Relaxed structures: Pm-3m RuAl(110) on R-3m B6P(10-11)

6 cells of RuAl(110) on 3 of B6P(10-11), with [1-11] along [1-10-1]; the film is strained by +2.1% and +0.2% in the plane and −0.7% along its normal. The learned potential PET-MAD placed the film on the substrate, for up to three pairs of terminations. DFT then relaxed up to 6 Å on each side of the interface, with the rest of the substrate held and the rest of the film rigid, and the same atoms of each slab alone.

The interface (36 Al, 144 B, 24 P and 36 Ru atoms), relaxed in r2SCAN+rVV10:
240
Lattice="5.2341 0 0 0.2464 14.7149 0 0 0 43.2" pbc="T T F"
P 1.048 4.36 6.549
P 2.875 9.265 6.549
P 4.702 14.17 6.549
B 3.554 2.469 7.338
B 0.147 7.374 7.338
B 1.974 12.279 7.338
B 2.199 1.526 7.395
B 4.026 6.431 7.395
B 0.619 11.336 7.395
B 3.708 0.77 7.746
B 2.019 3.204 7.748
B 0.3 5.675 7.746
B 3.846 8.109 7.748
B 2.127 10.58 7.746
B 0.438 13.014 7.748
B 4.657 2.037 8.62
B 3.535 3.653 8.62
B 1.25 6.941 8.62
B 5.362 8.558 8.62
B 3.077 11.846 8.62
B 1.955 13.463 8.62
B 2.183 0.376 8.693
B 1.116 1.918 8.692
B 4.01 5.281 8.693
B 2.943 6.823 8.692
B 0.602 10.186 8.693
B 4.769 11.728 8.692
B 3.676 0.843 9.526
B 2.073 3.152 9.527
B 0.269 5.748 9.526
B 3.9 8.057 9.527
B 2.096 10.653 9.526
B 0.493 12.962 9.527
B 3.642 2.53 9.989
B 0.235 7.434 9.989
B 2.062 12.339 9.989
B 2.183 1.517 10.174
B 4.01 6.422 10.174
B 0.603 11.327 10.174
P 1.09 4.393 10.579
P 2.917 9.298 10.579
P 4.743 14.203 10.579
P 4.639 3.222 11.466
P 1.231 8.127 11.466
P 3.058 13.032 11.466
B 1.724 1.198 11.838
B 3.551 6.103 11.838
B 5.378 11.008 11.838
B 0.253 0.176 12.046
B 2.08 5.081 12.046
B 3.907 9.986 12.046
B 0.229 1.857 12.514
B 3.647 4.471 12.514
B 2.055 6.762 12.514
B 0.24 9.376 12.514
B 3.882 11.667 12.514
B 2.066 14.281 12.514
B 2.794 0.799 13.325
B 1.724 2.339 13.325
B 4.621 5.704 13.325
B 3.551 7.244 13.325
B 1.214 10.609 13.325
B 5.378 12.149 13.325
B 4.513 0.641 13.447
B 2.176 4.006 13.447
B 1.106 5.546 13.447
B 4.003 8.911 13.447
B 2.933 10.451 13.447
B 0.595 13.816 13.447
B 0.253 1.874 14.259
B 3.671 4.488 14.259
B 2.08 6.779 14.259
B 0.264 9.393 14.259
B 3.907 11.684 14.259
B 2.091 14.298 14.259
B 1.82 1.264 14.727
B 3.647 6.169 14.727
B 0.24 11.074 14.727
B 0.349 0.242 14.934
B 2.176 5.147 14.934
B 4.003 10.052 14.934
P 4.496 3.123 15.306
P 1.088 8.028 15.306
P 2.915 12.933 15.306
P 2.812 1.953 16.204
P 4.639 6.858 16.204
P 1.231 11.763 16.204
B 1.724 4.834 16.576
B 3.551 9.739 16.576
B 5.378 14.644 16.576
B 0.253 3.812 16.784
B 2.08 8.717 16.784
B 3.907 13.622 16.784
B 3.636 0.588 17.252
B 1.82 3.202 17.252
B 0.229 5.493 17.252
B 3.647 8.107 17.252
B 2.055 10.398 17.252
B 0.24 13.012 17.252
B 5.131 1.07 18.063
B 2.794 4.435 18.063
B 1.724 5.975 18.063
B 4.621 9.34 18.063
B 3.551 10.88 18.063
B 1.214 14.245 18.063
B 0.349 2.737 18.185
B 4.513 4.277 18.185
B 2.176 7.642 18.185
B 1.106 9.182 18.185
B 4.003 12.547 18.185
B 2.933 14.087 18.185
B 3.66 0.605 18.997
B 1.845 3.219 18.997
B 0.253 5.51 18.997
B 3.671 8.124 18.997
B 2.08 10.415 18.997
B 0.264 13.029 18.997
B 1.82 4.9 19.465
B 3.647 9.805 19.465
B 5.474 14.71 19.465
B 0.349 3.878 19.672
B 2.176 8.783 19.672
B 4.003 13.688 19.672
P 2.658 1.851 20.034
P 4.511 6.77 20.043
P 1.085 11.662 20.04
P 0.969 0.676 20.944
P 2.832 5.603 20.934
P 4.636 10.494 20.954
B 5.134 3.55 21.31
B 1.735 8.48 21.329
B 3.53 13.379 21.34
B 3.643 2.555 21.497
B 0.273 7.442 21.529
B 2.062 12.342 21.519
B 5.196 1.924 21.971
B 3.658 4.234 21.969
B 1.847 6.844 21.991
B 0.235 9.125 21.998
B 3.638 11.748 22.002
B 2.031 14.027 21.994
B 0.95 3.14 22.804
B 5.192 4.658 22.819
B 2.802 8.089 22.837
B 1.737 9.591 22.829
B 3.501 14.521 22.837
B 3.676 1.482 22.897
B 2.655 3.043 22.873
B 0.4 6.326 22.895
B 4.519 7.901 22.92
B 2.154 11.258 22.901
B 1.056 12.805 22.908
B 4.573 13.001 22.859
B 5.183 1.917 23.704
B 3.701 4.267 23.697
B 1.874 6.844 23.731
B 2.031 14.046 23.733
B 0.254 9.109 23.758
B 3.639 11.782 23.764
B 3.647 2.645 24.304
B 5.227 3.543 24.265
B 1.801 8.508 24.254
B 2.086 12.375 24.299
B 0.295 7.41 24.392
B 3.601 13.478 24.362
P 0.548 0.429 24.708
P 3.114 5.751 24.71
P 4.575 10.448 24.815
Ru 0.867 9.123 26.151
Ru 3.058 11.761 26.169
Ru 4.705 14.137 26.246
Ru 2.601 4.204 26.346
Ru 4.439 6.745 26.26
Al 3.627 1.797 26.442
Ru 1.063 1.958 26.35
Al 5.271 4.37 26.424
Al 3.397 9.075 26.387
Al 0.527 11.808 26.389
Al 1.758 6.713 26.527
Al 2.156 14.17 26.521
Ru 4.452 3.086 28.445
Al 1.961 10.442 28.389
Ru 4.579 10.441 28.359
Ru 2.724 0.641 28.499
Al 0.107 0.656 28.464
Ru 0.94 5.525 28.497
Al 3.557 5.51 28.467
Ru 2.727 7.981 28.455
Al 5.356 8.012 28.473
Ru 1.192 12.904 28.455
Al 3.8 12.873 28.472
Al 1.835 3.084 28.567
Ru 4.488 6.769 30.539
Ru 1.063 9.229 30.531
Al 3.688 9.228 30.518
Al 0.231 11.655 30.518
Ru 2.856 11.654 30.53
Ru 4.663 14.114 30.538
Ru 0.946 1.846 30.569
Al 3.579 1.867 30.566
Al 0.091 4.301 30.568
Ru 2.724 4.322 30.57
Al 1.87 6.771 30.56
Al 2.047 14.112 30.562
Al 0.049 0.632 32.625
Ru 2.667 0.631 32.641
Al 1.835 3.084 32.625
Ru 4.453 3.084 32.641
Ru 1.005 5.536 32.641
Al 3.621 5.537 32.625
Al 0.172 7.989 32.625
Ru 2.79 7.989 32.641
Al 1.958 10.442 32.625
Ru 4.576 10.441 32.641
Ru 1.128 12.894 32.641
Al 3.744 12.894 32.625
Ru 0.943 1.858 34.691
Al 3.56 1.858 34.727
Al 0.111 4.311 34.727
Ru 2.729 4.311 34.691
Al 1.897 6.763 34.727
Ru 4.515 6.763 34.691
Ru 1.067 9.216 34.691
Al 3.683 9.216 34.727
Al 0.235 11.668 34.727
Ru 2.852 11.668 34.691
Al 2.02 14.121 34.727
Ru 4.638 14.121 34.691
Al 0.051 0.635 36.741
Al 1.837 3.087 36.741
Al 3.622 5.54 36.741
Al 0.174 7.992 36.741
Al 1.96 10.445 36.741
Al 3.745 12.897 36.741
Ru 2.67 0.634 36.774
Ru 4.456 3.087 36.774
Ru 1.007 5.539 36.774
Ru 2.793 7.992 36.774
Ru 4.579 10.444 36.774
Ru 1.13 12.897 36.774

The strained slab of Pm-3m RuAl(110) alone (36 Al and 36 Ru atoms), relaxed in r2SCAN+rVV10:
72
Lattice="5.2341 0 0 0.2464 14.7149 0 0 0 24" pbc="T T F"
Ru 0.949 1.853 6.797
Al 3.566 1.852 6.833
Al 0.116 4.306 6.833
Ru 2.733 4.304 6.797
Al 1.904 6.757 6.833
Ru 4.521 6.759 6.797
Ru 1.07 9.209 6.797
Al 3.686 9.211 6.833
Al 0.242 11.662 6.833
Ru 2.858 11.664 6.797
Al 2.025 14.116 6.833
Ru 4.643 14.114 6.797
Al 0.055 0.626 8.86
Ru 2.672 0.626 8.896
Al 1.841 3.079 8.861
Ru 4.458 3.079 8.896
Ru 1.01 5.531 8.896
Al 3.627 5.531 8.86
Al 0.179 7.984 8.861
Ru 2.796 7.984 8.896
Al 1.964 10.436 8.86
Ru 4.581 10.436 8.896
Ru 1.133 12.889 8.896
Al 3.75 12.889 8.861
Ru 0.948 1.853 10.948
Ru 2.734 4.305 10.948
Ru 4.519 6.757 10.948
Ru 1.071 9.21 10.948
Ru 2.856 11.662 10.948
Ru 4.642 14.115 10.948
Al 3.565 1.853 10.962
Al 0.117 4.305 10.962
Al 1.902 6.758 10.962
Al 3.688 9.21 10.962
Al 0.239 11.663 10.962
Al 2.025 14.115 10.962
Al 0.054 0.626 13.032
Ru 2.672 0.626 13.048
Al 1.84 3.079 13.032
Ru 4.458 3.078 13.048
Ru 1.01 5.531 13.048
Al 3.626 5.531 13.032
Al 0.177 7.984 13.032
Ru 2.795 7.983 13.048
Al 1.963 10.436 13.032
Ru 4.581 10.436 13.048
Ru 1.133 12.888 13.048
Al 3.749 12.889 13.032
Ru 0.948 1.853 15.098
Al 3.564 1.853 15.134
Al 0.116 4.305 15.134
Ru 2.734 4.305 15.098
Al 1.902 6.758 15.134
Ru 4.52 6.758 15.098
Ru 1.071 9.21 15.098
Al 3.688 9.21 15.134
Al 0.239 11.663 15.134
Ru 2.857 11.663 15.098
Al 2.025 14.115 15.134
Ru 4.643 14.115 15.098
Al 0.056 0.629 17.147
Al 1.841 3.082 17.147
Al 3.627 5.534 17.147
Al 0.179 7.987 17.147
Al 1.965 10.439 17.147
Al 3.75 12.891 17.147
Ru 2.675 0.629 17.181
Ru 4.461 3.081 17.181
Ru 1.012 5.534 17.181
Ru 2.798 7.986 17.181
Ru 4.584 10.439 17.181
Ru 1.135 12.891 17.181
